Relaxed point defects in NdIO5 (C2/c)

Each is one defect in a periodic cell, named by the atoms that it adds and removes. Nearby atoms may have rearranged, and its site needn't be the most stable one. Unless it was free, the lattice is the bulk crystal's, which may come from another functional.

Hf in place of one Nd atom (HfI20Nd19O100, charge +1), loosely relaxed in r2SCAN:
140
Lattice="-10.3116 3.2764 -6.9859 0 -13.1054 0 -12.3593 0 6.9301" pbc="T T T"
I -10.319 -9.728 -6.96
O -10.488 1.535 -6.727
O -10.564 -5.194 -6.645
O -11.159 -2.754 -5.257
O -11.106 -9.153 -5.237
Hf -11.128 -6.769 -5.244
Nd -11.138 -0.244 -5.249
O -9.25 -6.687 -4.375
O -13.544 -9.771 -4.266
O -13.576 -3.418 -4.307
O -9.054 -0.085 -4.279
O -11.73 -5.194 -3.864
O -11.742 1.531 -3.75
O -7.375 -8.39 -3.747
O -7.254 -1.844 -3.685
I -7.566 -6.56 -3.554
I -11.901 -9.731 -3.516
O -11.985 -7.809 -3.477
I -16.467 -6.561 -3.514
I -11.945 -3.312 -3.549
I -16.483 -0.006 -3.524
I -7.428 0.002 -3.491
O -7.778 -4.733 -3.368
O -16.642 -4.713 -3.335
O -12.12 -1.462 -3.322
O -16.656 1.841 -3.332
O -7.61 1.852 -3.293
O -5.926 -6.457 -2.755
O -10.328 -3.265 -2.757
O -10.299 -9.647 -2.693
O -14.862 -6.489 -2.691
O -14.851 0.089 -2.747
O -5.804 0.099 -2.698
O -12.74 -10.252 -1.785
Nd -17.313 -9.57 -1.785
O -17.313 -7.056 -1.783
O -8.355 -7.057 -1.818
Nd -12.757 -6.287 -1.811
Nd -3.784 -6.289 -1.798
O -12.75 -3.832 -1.824
O -3.717 -3.779 -1.763
Nd -17.314 -3.018 -1.781
O -17.31 -0.506 -1.782
O -8.247 -0.502 -1.754
Nd -12.748 0.289 -1.806
Nd -3.709 0.264 -1.768
O -3.577 -10.336 -1.679
Nd -8.154 -9.562 -1.705
Nd -8.261 -3.008 -1.748
O -19.767 -6.501 -0.876
O -15.205 -3.19 -0.861
O -15.215 -9.732 -0.843
O -6.014 -9.721 -0.761
O -10.73 -6.452 -0.756
O -1.665 -6.538 -0.785
O -6.161 -3.19 -0.818
O -19.771 0.096 -0.824
O -10.678 0.112 -0.804
O -1.617 0.181 -0.779
O -13.405 -1.433 -0.267
O -8.868 -11.249 -0.202
O -13.422 -7.965 -0.238
O -17.999 -4.713 -0.237
O -8.905 -4.703 -0.202
O -4.347 -1.431 -0.213
O -17.962 1.844 -0.23
O -4.17 -8.006 -0.141
O -22.61 -7.808 -0.079
I -18.162 -6.561 -0.053
I -13.589 -3.277 -0.058
I -13.594 -9.81 -0.047
I -4.381 -9.834 0.048
I -0.053 -6.586 0.02
I -9.089 -6.546 -0.013
I -4.535 -3.279 -0.025
I -18.141 -0.002 -0.043
I -9.054 0.01 -0.008
O -13.771 -5.116 0.142
O -18.327 -1.848 0.15
O -13.755 1.443 0.116
O -4.575 -11.664 0.244
O -18.309 -8.406 0.152
O -9.248 -8.392 0.175
O -4.715 -5.127 0.166
O -9.243 -1.834 0.187
O -21.033 -9.769 0.701
O -7.425 -6.653 0.695
O -21.095 -3.41 0.739
O -11.96 -3.362 0.718
O -16.516 -0.093 0.745
O -11.986 -9.896 0.775
O -16.564 -6.62 0.792
O -2.91 -3.368 0.766
O -7.418 -0.08 0.764
O -2.702 -9.97 0.877
Nd -18.957 -10.099 1.696
Nd -9.893 -10.08 1.735
O -14.472 -9.319 1.678
Nd -14.427 -6.805 1.685
Nd -5.351 -6.822 1.716
O -19.095 -6.06 1.658
Nd -18.99 -3.541 1.691
Nd -9.898 -3.531 1.745
O -14.419 -2.77 1.681
O -5.353 -2.776 1.716
Nd -14.41 -0.255 1.673
Nd -5.327 -0.27 1.739
O -18.966 0.504 1.701
O -9.878 0.513 1.729
O -5.226 -9.335 1.76
O -9.866 -6.046 1.75
O -7.753 -9.905 2.628
O -16.882 -3.366 2.642
O -16.904 -9.923 2.749
O -12.348 -6.637 2.687
O -7.799 -3.369 2.679
O -12.335 -0.07 2.661
O -15.061 -11.665 3.236
O -15.077 -5.118 3.243
O -5.993 -11.681 3.274
O -10.539 -8.39 3.28
O -5.995 -5.129 3.266
O -10.562 -1.833 3.3
I -15.232 -9.822 3.439
I -15.252 -3.27 3.424
I -10.726 -6.552 3.479
I -10.719 0.021 3.466
O -15.428 -7.979 3.632
O -15.423 -1.423 3.613
O -10.894 -11.24 3.661
O -10.91 -4.706 3.684
O -13.586 -9.718 4.17
O -13.63 -3.175 4.222
O -9.114 -6.462 4.292
O -9.093 0.098 4.251
Nd -11.561 -9.558 5.23
O -11.579 -7.104 5.235
Nd -11.562 -2.986 5.229
O -11.561 -0.421 5.213
O -12.226 -4.734 6.731

W in place of one Nd atom (I10Nd9O50W, charge +3), loosely relaxed in r2SCAN:
70
Lattice="3.291 6.5527 -6.9524 -4.5342 9.8291 -0.0112 5.7774 6.5527 6.9747" pbc="T T T"
O 2.518 7.285 -5.185
W 2.482 9.629 -5.217
O 4.208 9.61 -4.446
O 0.032 12.865 -4.246
O 1.939 11.092 -3.96
O 1.828 4.851 -3.772
O 1.643 17.806 -3.778
I 1.686 6.665 -3.483
O 1.702 8.665 -3.526
I 6.065 9.795 -3.527
I 1.668 13.056 -3.534
O 1.465 14.887 -3.282
O 3.307 13.058 -2.803
O 3.219 6.766 -2.564
O -1.309 9.874 -2.61
O 5.185 9.296 -1.868
Nd 0.825 10.049 -1.791
O 0.96 12.489 -1.79
Nd 0.837 3.542 -1.716
O 0.802 5.99 -1.667
Nd 5.34 13.349 -1.718
Nd 0.909 16.611 -1.693
O 5.547 15.851 -1.579
O -1.553 13.072 -0.933
O -1.655 6.456 -0.764
O 2.851 9.911 -0.729
O 7.428 13.296 -0.715
O 3.054 16.498 -0.737
O 0.144 8.329 -0.231
O 4.681 11.672 -0.167
O 0.129 14.908 -0.23
O 4.99 18.174 -0.074
I -0.012 0.111 0.022
O -0.009 2.099 0.039
I -0.042 6.5 0.025
I 4.494 9.82 -0.002
I 0.012 13.057 -0.039
I 4.661 16.373 0.074
O 4.35 7.97 0.182
O -0.1 11.226 0.195
O 4.531 14.558 0.325
O 4.397 21.21 0.285
O -0.263 4.528 0.443
O 6.185 9.719 0.645
O -2.874 9.98 0.663
O 1.553 6.352 0.845
O 1.602 13.071 0.819
O 6.553 16.15 0.985
Nd 3.704 6.281 1.731
O -0.889 7.077 1.702
Nd -0.779 9.552 1.715
O -1.017 13.565 1.666
Nd 3.7 19.419 1.743
O 3.717 10.318 1.769
Nd 3.694 12.824 1.801
O 3.943 16.877 1.806
O 1.348 16.345 2.555
O 5.793 13.303 2.85
O 1.247 9.719 2.856
O 3.082 7.964 3.327
O 3.011 14.532 3.339
I 2.932 9.818 3.518
I 2.889 16.394 3.497
O 2.468 5.045 3.575
O 2.733 11.666 3.724
O 2.746 18.253 3.657
O 4.583 9.914 4.242
O -0.141 13.188 4.215
Nd 1.999 13.394 5.21
O 1.936 15.976 5.18

W in place of one Nd atom (I10Nd9O50W, charge +1), loosely relaxed in r2SCAN:
70
Lattice="3.291 6.5527 -6.9524 -4.5342 9.8291 -0.0112 5.7774 6.5527 6.9747" pbc="T T T"
O 2.339 7.268 -5.258
W 2.356 9.561 -5.26
O 3.883 9.442 -4.539
O 0.027 12.968 -4.354
O 1.758 11.048 -4.035
O 1.918 4.842 -3.723
O 1.439 8.619 -3.607
I 1.635 13.006 -3.559
O 1.858 17.664 -3.587
I 1.641 6.645 -3.49
O 1.536 14.826 -3.233
O 3.28 12.848 -2.846
O 3.21 6.921 -2.667
O -1.292 9.871 -2.548
O 0.838 12.436 -1.897
Nd 5.318 13.329 -1.79
Nd 0.822 3.537 -1.715
Nd 0.877 10.026 -1.744
O 5.41 15.862 -1.674
Nd 0.903 16.646 -1.706
O 0.915 5.989 -1.622
O 5.414 9.327 -1.599
O -1.599 13.075 -0.867
O -1.559 6.535 -0.801
O 2.934 9.921 -0.806
O 7.381 13.205 -0.746
O 2.97 16.502 -0.644
O 0.153 14.906 -0.335
O 0.282 8.292 -0.171
O -0.159 2.076 -0.056
O 4.734 11.671 -0.141
O 4.877 18.198 -0.121
I 4.537 9.818 0.038
I 0.023 13.071 -0.049
I 9.002 13.21 0.013
I 0.017 6.473 0.069
I 4.631 16.367 0.057
O 4.323 7.977 0.245
O -0.09 11.222 0.178
O 4.45 14.545 0.275
O 4.415 21.207 0.293
O -0.35 4.525 0.373
O 1.728 13.032 0.573
O -2.959 10.057 0.71
O 6.346 16.197 0.821
O 1.572 6.214 0.933
O 6.117 9.739 0.934
O -0.691 13.56 1.638
O -0.869 7.071 1.7
O 3.629 10.351 1.741
Nd 3.667 12.833 1.744
Nd 3.689 19.402 1.73
Nd 3.783 6.253 1.761
Nd -0.822 9.603 1.766
O 3.956 16.889 1.851
O 1.399 16.374 2.562
O 1.236 9.73 2.78
O 5.727 13.094 2.898
O 3.084 8.003 3.286
O 3.05 14.55 3.332
I 2.898 9.839 3.492
I -1.54 13.099 3.539
I 2.94 16.408 3.498
O 2.934 5.242 3.719
O 2.71 11.686 3.708
O 2.781 18.262 3.698
O 4.546 9.944 4.243
O 0.079 13.121 4.307
O 1.951 15.99 5.192
Nd 2.13 13.403 5.269

W in place of one Nd atom (I10Nd9O50W, charge -1), loosely relaxed in r2SCAN:
70
Lattice="3.291 6.5527 -6.9524 -4.5342 9.8291 -0.0112 5.7774 6.5527 6.9747" pbc="T T T"
I 3.227 6.516 -6.816
O 1.107 9.787 -5.997
O 1.966 6.595 -5.432
W 2.612 9.774 -5.164
O 0.13 13.013 -4.373
O 4.518 9.804 -4.294
O 2.015 11.309 -3.808
O 1.791 17.845 -3.761
O 2.049 8.899 -3.708
O 1.641 4.54 -3.541
I 1.536 6.389 -3.479
I 1.721 13.159 -3.517
O 1.541 14.982 -3.312
O 3.363 6.379 -2.934
O -1.133 9.887 -2.842
O 3.295 13.202 -2.636
Nd 0.919 10.08 -1.883
O 0.815 12.564 -1.858
O 5.263 15.877 -1.892
Nd 0.688 16.654 -1.862
O 5.338 9.324 -1.791
Nd 5.41 13.404 -1.721
Nd 0.655 3.422 -1.583
O 0.777 5.804 -1.483
O -1.673 13.167 -0.857
O 2.921 9.922 -0.772
O 2.774 16.393 -0.797
O -1.637 6.402 -0.56
O 0.126 8.349 -0.347
O 0.147 14.925 -0.269
O 4.788 11.641 -0.224
O 4.502 18.352 -0.199
I -0.05 13.084 -0.088
I 4.563 9.819 0.003
O -0.226 11.226 0.043
I 4.378 16.393 -0.029
I 0.062 6.53 0.074
O 4.355 14.394 0.13
O 4.264 21.067 0.106
O 4.36 7.973 0.164
O 0.133 2.009 0.439
O 0.004 4.681 0.609
O 1.549 12.969 0.725
O 1.696 6.608 0.84
O 6.19 9.681 0.769
O -3.08 9.701 1.092
Nd -0.797 9.606 1.65
O 3.767 10.322 1.732
Nd 3.672 12.843 1.7
O -0.882 13.603 1.672
Nd 3.796 6.28 1.753
O -0.687 7.161 1.784
O 3.462 16.899 1.828
Nd 3.696 19.37 1.82
O 1.283 9.743 2.513
O 5.539 12.786 2.862
O 1.166 16.288 3.02
O 3.056 7.973 3.212
O 3.039 14.542 3.338
I 2.886 3.299 3.446
I 2.848 9.811 3.439
I 2.893 16.385 3.592
O 2.694 5.132 3.651
O 2.648 11.643 3.66
O 2.747 18.224 3.859
O -0.012 13.213 4.195
O 4.451 9.884 4.297
Nd 2.095 13.34 5.271
O 2.408 15.946 5.469
O 4.435 6.948 5.9

W in place of one Nd atom (I10Nd9O50W, charge -3), loosely relaxed in r2SCAN:
70
Lattice="3.291 6.5527 -6.9524 -4.5342 9.8291 -0.0112 5.7774 6.5527 6.9747" pbc="T T T"
O 2.461 7.103 -5.103
O 3.907 9.507 -4.864
W 2.192 9.23 -4.794
O -0.082 13.249 -4.298
O 1.57 10.618 -3.829
O 1.768 4.597 -3.599
O 1.805 17.739 -3.621
I 1.663 13.198 -3.511
I 1.613 6.404 -3.425
O 1.395 8.28 -3.2
O 1.525 15.025 -3.25
O 3.242 6.569 -2.65
O 3.381 13.318 -2.675
O -1.359 9.915 -2.454
O 5.262 15.932 -1.88
O 0.79 6.04 -1.757
Nd 0.783 10.164 -1.661
O 0.825 12.643 -1.658
Nd 5.376 13.425 -1.749
Nd 0.813 16.699 -1.732
Nd 0.711 3.518 -1.555
O 5.336 9.357 -1.619
O -1.628 13.336 -0.869
O -1.595 6.805 -0.847
O 2.897 9.998 -0.751
O 7.427 13.302 -0.673
O 2.857 16.517 -0.632
O 0.467 1.654 -0.314
O 0.259 8.471 -0.248
O 4.762 11.685 -0.174
O 0.247 15.002 -0.207
O 4.644 18.368 -0.158
I 0.003 6.647 0.019
I 4.539 9.853 0.036
I -0.026 13.166 -0.026
I 4.526 16.398 0.009
O -0.238 4.862 0.232
O 4.284 8.018 0.227
O -0.312 11.328 0.198
O 4.333 14.464 0.179
O 4.178 21.072 0.191
O 1.676 6.541 0.725
O 7.141 15.921 0.655
O -2.965 9.498 0.844
O 6.123 9.705 0.895
O 1.564 12.995 0.857
O -0.755 7.247 1.648
O -0.876 13.663 1.627
Nd 3.73 6.322 1.74
Nd -0.841 9.66 1.747
Nd 3.675 12.882 1.705
O 3.73 10.404 1.763
Nd 3.713 19.343 1.807
O 3.862 16.867 1.975
O 1.3 9.788 2.554
O 1.313 16.276 2.648
O 5.805 12.941 2.682
O 3.12 8.048 3.228
O 3.118 14.55 3.315
I 2.874 9.869 3.45
I 2.914 3.344 3.486
I 2.887 16.388 3.545
O 2.869 5.297 3.692
O 2.673 11.709 3.668
O 2.633 18.216 3.786
O 0.009 13.18 4.207
O 4.476 9.988 4.298
O 1.939 15.77 5.196
Nd 2.079 13.344 5.268
I 1.248 16.325 6.948

W in place of one Nd atom (I10Nd9O50W, charge -2, atomic moments summing to 0.9 μB), loosely relaxed in r2SCAN:
70
Lattice="3.291 6.5527 -6.9524 -4.5342 9.8291 -0.0112 5.7774 6.5527 6.9747" pbc="T T T"
O 1.363 9.415 -6.268
O 2.472 7.163 -5.098
O 3.927 9.524 -4.885
W 2.212 9.319 -4.759
O -0.021 13.095 -4.289
O 1.654 10.766 -3.783
O 1.818 4.637 -3.624
O 1.796 17.73 -3.615
I 1.657 13.179 -3.493
I 1.626 6.444 -3.437
O 1.401 8.342 -3.213
O 1.548 14.983 -3.21
O 3.349 13.062 -2.732
O 3.241 6.623 -2.644
O -1.36 9.916 -2.461
O 5.258 15.91 -1.879
O 0.788 6.066 -1.769
O 0.854 12.617 -1.719
Nd 5.404 13.411 -1.738
Nd 0.809 16.721 -1.718
Nd 0.72 3.527 -1.587
O 5.333 9.369 -1.621
Nd 0.772 10.147 -1.647
O -1.596 13.322 -0.925
O -1.607 6.8 -0.817
O 2.885 9.99 -0.756
O 7.412 13.314 -0.651
O 2.852 16.514 -0.641
O 0.459 1.671 -0.333
O 0.239 8.459 -0.202
O 4.751 11.688 -0.175
O 0.251 14.998 -0.228
O 4.625 18.37 -0.147
I -0.002 6.628 0.024
I 4.521 9.859 0.033
I -0.024 13.17 -0.038
I 4.516 16.393 0.008
I 4.536 22.902 0.008
O 4.314 14.453 0.148
O -0.238 4.842 0.213
O 4.286 8.023 0.229
O -0.297 11.33 0.18
O 4.184 21.095 0.224
O 1.66 6.525 0.744
O 1.581 12.991 0.8
O -2.97 9.525 0.865
O 6.11 9.719 0.893
O -0.869 13.655 1.607
Nd 3.731 6.319 1.74
O -0.785 7.198 1.697
Nd 3.677 12.886 1.713
Nd -0.846 9.661 1.751
O 3.716 10.404 1.756
Nd 3.653 19.336 1.782
O 3.844 16.864 1.967
O 1.289 9.769 2.563
O 5.818 12.974 2.675
O 1.303 16.278 2.659
O 3.111 8.037 3.234
O 3.106 14.548 3.322
I 2.917 3.339 3.489
I 2.867 9.864 3.452
I 2.881 16.387 3.548
O 2.878 5.292 3.699
O 2.661 11.703 3.668
O 2.636 18.223 3.771
O 0.013 13.17 4.204
O 4.475 9.986 4.288
O 1.931 15.775 5.212
Nd 2.074 13.345 5.276

W in place of one Nd atom (I10Nd9O50W, atomic moments summing to 0.9 μB), loosely relaxed in r2SCAN:
70
Lattice="3.291 6.5527 -6.9524 -4.5342 9.8291 -0.0112 5.7774 6.5527 6.9747" pbc="T T T"
I 3.229 6.507 -6.82
O 1.103 9.711 -5.959
O 0.174 16.214 -5.812
O 1.911 6.555 -5.429
W 2.601 9.762 -5.134
O 0.108 12.953 -4.354
O 4.496 9.829 -4.294
O 2.025 11.271 -3.816
O 1.754 17.839 -3.77
O 2.064 8.785 -3.7
O 1.553 4.552 -3.604
I 1.563 6.378 -3.507
I 1.707 13.141 -3.529
O 1.479 14.963 -3.322
O 3.325 6.42 -2.925
O -1.147 9.876 -2.84
O 3.297 13.212 -2.685
Nd 0.907 10.061 -1.889
O 5.303 15.887 -1.863
O 5.342 9.325 -1.791
O 0.847 12.545 -1.849
Nd 0.765 16.662 -1.822
Nd 5.408 13.408 -1.73
Nd 0.663 3.41 -1.576
O 0.879 5.841 -1.516
O -1.649 13.157 -0.882
O 2.919 9.936 -0.782
O 2.811 16.398 -0.816
O -1.595 6.391 -0.654
O 0.143 8.344 -0.335
O 0.155 14.922 -0.276
O 4.792 11.656 -0.205
O 4.534 18.342 -0.2
I -0.035 13.08 -0.086
I 4.555 9.826 -0.004
I 4.417 16.385 -0.026
I 0.065 6.521 0.058
O -0.205 11.223 0.053
O 4.355 14.389 0.127
O 4.239 21.063 0.087
O 4.351 7.974 0.15
O 0.143 1.987 0.478
O -0.033 4.652 0.561
O 1.565 12.98 0.739
O 6.178 9.677 0.767
O 1.672 6.571 0.873
O -0.748 7.144 1.746
Nd -0.792 9.599 1.657
O 3.769 10.35 1.734
Nd 3.668 12.869 1.699
O -0.892 13.599 1.655
Nd 3.798 6.289 1.755
O 3.443 16.883 1.811
Nd 3.692 19.338 1.789
O 1.279 9.756 2.547
O 5.557 13.159 3.036
O 1.149 16.305 3.051
O 3.065 7.988 3.211
O 3.001 14.545 3.336
I 2.88 3.296 3.438
I 2.862 9.824 3.445
I 2.888 16.391 3.58
O 2.71 5.128 3.655
O 2.678 11.66 3.65
O 2.752 18.231 3.848
O -0.012 13.18 4.172
O 4.476 9.905 4.285
Nd 2.089 13.331 5.257
O 2.412 15.97 5.501
O 4.432 6.968 5.921

W in place of one Nd atom (I10Nd9O50W, charge +2, atomic moments summing to 0.9 μB), loosely relaxed in r2SCAN:
70
Lattice="3.291 6.5527 -6.9524 -4.5342 9.8291 -0.0112 5.7774 6.5527 6.9747" pbc="T T T"
O 2.36 7.272 -5.256
W 2.395 9.572 -5.247
O 3.945 9.499 -4.527
O 0.026 12.965 -4.341
O 1.784 11.061 -4.021
O 1.906 4.839 -3.729
O 1.801 17.739 -3.66
O 1.497 8.628 -3.595
I 1.635 13.016 -3.555
I 1.662 6.646 -3.49
O 1.528 14.848 -3.25
O 3.268 12.888 -2.811
O 3.241 6.893 -2.675
O -1.295 9.877 -2.554
O 0.825 12.456 -1.876
Nd 0.862 10.029 -1.764
Nd 0.81 3.538 -1.727
O 5.405 9.311 -1.682
Nd 5.292 13.363 -1.746
O 5.434 15.865 -1.66
Nd 0.908 16.611 -1.691
O 0.942 5.99 -1.608
O -1.537 6.525 -0.807
O 2.941 9.914 -0.845
O -1.618 13.066 -0.829
O 7.39 13.219 -0.775
O 2.995 16.51 -0.662
O 0.124 14.903 -0.287
O 0.277 8.297 -0.163
O 4.722 11.669 -0.15
O 4.902 18.2 -0.108
O -0.14 2.085 -0.041
I 4.523 9.82 0.022
I 0.009 13.057 -0.041
I 0.033 6.467 0.069
I 4.651 16.375 0.07
O 4.334 7.97 0.203
O -0.09 11.216 0.194
O 4.459 14.547 0.279
O 4.405 21.21 0.284
O -0.332 4.528 0.379
O 1.691 13.047 0.629
O -2.951 10.043 0.704
O 6.37 16.191 0.847
O 1.581 6.233 0.947
O 6.122 9.73 0.867
O -0.865 7.059 1.703
Nd -0.817 9.552 1.715
O 3.608 10.33 1.718
O -0.757 13.562 1.694
Nd 3.691 19.407 1.727
Nd 3.775 6.277 1.75
Nd 3.677 12.831 1.764
O 3.948 16.888 1.844
O 1.382 16.358 2.573
O 1.209 9.733 2.804
O 5.741 13.126 2.914
O 3.047 7.979 3.29
O 3.053 14.549 3.332
I 2.885 9.828 3.492
I -1.509 13.08 3.544
I 2.932 16.407 3.499
O 2.79 5.139 3.694
O 2.714 11.676 3.708
O 2.771 18.261 3.685
O 4.547 9.917 4.208
O 0.093 13.13 4.309
O 1.958 15.986 5.192
Nd 2.164 13.408 5.286
I 5.715 6.66 6.962

Cl in place of one O atom (ClI10Nd10O49, charge +1), loosely relaxed in r2SCAN:
70
Lattice="3.291 6.5527 -6.9524 -4.5342 9.8291 -0.0112 5.7774 6.5527 6.9747" pbc="T T T"
O 2.07 7.047 -5.376
Nd 2.563 9.565 -5.174
O 4.631 9.705 -4.271
O 0.041 13.082 -4.336
O 1.793 11.263 -3.685
I 1.354 6.548 -3.589
O 1.897 17.821 -3.61
I 1.631 13.106 -3.474
O 1.735 8.311 -3.159
O 1.519 14.969 -3.224
Cl -0.905 15.782 -3.207
O -1.196 9.785 -2.722
O 3.217 13.151 -2.61
Nd 0.747 3.52 -1.75
O 0.68 12.607 -1.811
O 0.981 6.051 -1.724
O 5.378 9.354 -1.724
Nd 0.827 10.109 -1.717
Nd 5.331 13.368 -1.733
O 5.375 15.874 -1.7
Nd 1.094 16.735 -1.561
O 7.497 13.18 -0.999
O -1.541 6.65 -0.821
O 2.94 10.041 -0.817
O -1.708 13.259 -0.754
O 3.012 16.406 -0.657
O 0.124 1.844 -0.186
O 0.221 8.411 -0.159
O 0.153 14.982 -0.217
O 4.77 18.212 -0.162
O 4.818 11.674 -0.101
I 0.047 6.565 0.036
I 4.53 9.838 0.014
I -0.06 13.136 -0.038
I 9.004 13.102 -0.022
O 4.259 7.992 0.137
I 4.658 16.37 0.079
O -0.145 4.722 0.206
O -0.25 11.288 0.171
O 4.293 21.091 0.18
O 4.491 14.529 0.276
O 1.609 13.018 0.642
O 1.661 6.463 0.82
O 6.142 9.593 0.797
O 6.283 16.327 0.833
O -3.074 9.776 0.923
Nd -0.876 9.586 1.73
O 3.671 10.323 1.735
Nd 3.576 12.828 1.693
Nd 3.703 19.382 1.74
Nd 3.753 6.302 1.779
O -0.788 7.074 1.768
O -0.744 13.621 1.762
O 3.8 16.89 1.788
O 1.211 9.765 2.722
O 1.298 16.442 2.734
O 5.451 13.407 2.95
O 7.041 11.269 3.072
O 2.948 14.543 3.247
O 3 7.986 3.271
I 2.849 9.825 3.484
I -1.591 13.119 3.494
I 2.935 16.383 3.508
O 2.716 5.124 3.678
O 2.697 11.671 3.681
O 2.86 18.235 3.753
O 4.482 9.889 4.25
O 0.016 13.232 4.304
Nd 2.118 13.374 5.243
O 2.198 15.889 5.291

Cl in place of one O atom (ClI10Nd10O49, charge -1), loosely relaxed in r2SCAN:
70
Lattice="3.291 6.5527 -6.9524 -4.5342 9.8291 -0.0112 5.7774 6.5527 6.9747" pbc="T T T"
O 2.077 6.956 -5.494
Nd 2.58 9.447 -5.079
O 0.115 13.085 -4.491
O 4.801 9.845 -4.401
O 1.81 11.26 -3.666
O 1.724 4.521 -3.604
I 1.29 6.491 -3.59
O 2.076 17.876 -3.63
O 1.01 8.487 -3.51
I 1.603 13.102 -3.465
Cl 3.785 7.505 -3.153
O 1.439 14.962 -3.239
O -1.362 9.908 -2.429
O 3.076 13.147 -2.409
O 0.44 12.584 -1.924
Nd 0.806 10.02 -1.768
Nd 5.293 13.375 -1.77
O 5.216 15.874 -1.767
Nd 0.689 3.532 -1.723
O 5.577 9.396 -1.676
O 0.675 6.035 -1.603
Nd 1.193 16.655 -1.585
O 7.423 13.203 -1.069
O 2.984 9.905 -0.934
O -1.825 13.16 -0.595
O -1.689 6.614 -0.48
O 0.013 14.978 -0.36
O 2.977 16.254 -0.379
O 0.12 1.802 -0.214
O 4.72 11.675 -0.181
O 4.656 18.181 -0.203
O 0.168 8.372 -0.128
I -0.101 13.122 -0.091
I 8.911 13.069 -0.057
I 4.547 9.832 -0.024
I 0.028 6.51 0.12
O 4.388 7.979 0.141
I 4.715 16.356 0.124
O 4.195 21.05 0.118
O -0.185 11.286 0.215
O -0.137 4.675 0.374
O 1.645 13.11 0.387
O 4.677 14.503 0.354
O 6.43 16.438 0.62
O 1.701 6.473 0.815
O -3.087 9.668 0.781
O 6.094 9.723 0.903
Nd 3.497 12.831 1.635
Nd 3.773 6.305 1.731
Nd -0.973 9.568 1.687
O 3.545 10.307 1.656
O -0.536 13.65 1.773
Nd 3.688 19.396 1.803
O -0.605 7.074 1.942
O 4.082 16.862 1.952
O 1.434 16.265 2.503
O 1.147 9.693 2.681
O 5.436 12.693 2.766
O 3.005 7.983 3.242
O 3.138 14.504 3.317
I 2.781 9.821 3.439
I -1.483 13.161 3.474
I 2.933 16.348 3.528
O 2.583 11.667 3.617
O 2.798 5.172 3.67
O 2.681 18.179 3.707
O 4.396 9.93 4.242
O 0.118 13.321 4.28
O 1.986 15.813 5.164
Nd 2.168 13.349 5.294

Cl in place of one O atom (ClI10Nd10O49, atomic moments summing to 0.9 μB), loosely relaxed in r2SCAN:
70
Lattice="3.291 6.5527 -6.9524 -4.5342 9.8291 -0.0112 5.7774 6.5527 6.9747" pbc="T T T"
O 2.028 6.977 -5.467
Nd 2.578 9.483 -5.111
O 0.11 13.081 -4.501
O 4.747 9.799 -4.342
O 1.787 11.244 -3.67
O 1.831 4.652 -3.617
I 1.281 6.505 -3.614
O 2.005 17.846 -3.617
O 0.991 8.411 -3.491
I 1.597 13.097 -3.476
O 1.442 14.954 -3.247
Cl 3.682 7.391 -3.126
O -1.332 9.908 -2.448
O 3.079 13.128 -2.436
O 0.445 12.593 -1.924
Nd 5.284 13.372 -1.766
O 5.217 15.879 -1.756
Nd 0.698 3.534 -1.739
O 0.793 6.053 -1.66
O 5.539 9.36 -1.678
Nd 0.814 10.069 -1.727
Nd 1.201 16.642 -1.563
O 7.42 13.194 -1.047
O 2.977 9.874 -0.919
O -1.632 6.61 -0.58
O -1.828 13.153 -0.611
O 2.977 16.253 -0.366
O 0.006 14.974 -0.341
O 0.097 1.818 -0.208
O 4.698 11.668 -0.186
O 4.66 18.19 -0.202
O 0.183 8.384 -0.141
I -0.111 13.122 -0.084
I 8.919 13.079 -0.057
I 4.544 9.824 -0.009
I 0.054 6.529 0.092
I 4.718 16.358 0.119
O 4.215 21.062 0.123
O 4.406 7.972 0.165
O -0.19 11.279 0.206
O -0.107 4.686 0.309
O 1.63 13.103 0.406
O 4.686 14.508 0.365
O 6.43 16.447 0.629
O 1.715 6.484 0.798
O -3.112 9.704 0.828
O 6.103 9.748 0.907
Nd 3.491 12.837 1.633
Nd -0.963 9.564 1.698
O 3.547 10.308 1.662
Nd 3.78 6.301 1.755
O -0.587 13.632 1.774
Nd 3.706 19.383 1.761
O -0.621 7.06 1.901
O 4.087 16.873 1.946
O 1.436 16.309 2.531
O 1.147 9.694 2.69
O 5.435 12.643 2.794
O 3.004 7.982 3.255
O 3.135 14.525 3.308
I 2.783 9.823 3.443
I -1.511 13.14 3.489
I 2.953 16.37 3.526
O 2.59 11.669 3.616
O 2.78 5.15 3.68
O 2.728 18.216 3.702
O 4.403 9.931 4.242
O 0.097 13.282 4.282
O 2.013 15.841 5.183
Nd 2.165 13.355 5.273
